Relaxed crystal structures

HfNb5B6 (C2/m), relaxed in r2SCAN:
{"group": "C2/m", "cell": {"a": 5.683, "b": 9.847, "c": 5.683, "beta": 109.51}, "sites": [["Hf", "2a", 0, 0, 0], ["Nb", "2d", 0, 0.5, 0.5], ["Nb", "4g", 0, 0.3329, 0], ["Nb", "4h", 0, 0.1662, 0.5], ["B", "4i", 0.254, 0, 0.7469], ["B", "8j", 0.2463, 0.3308, 0.7466]]}
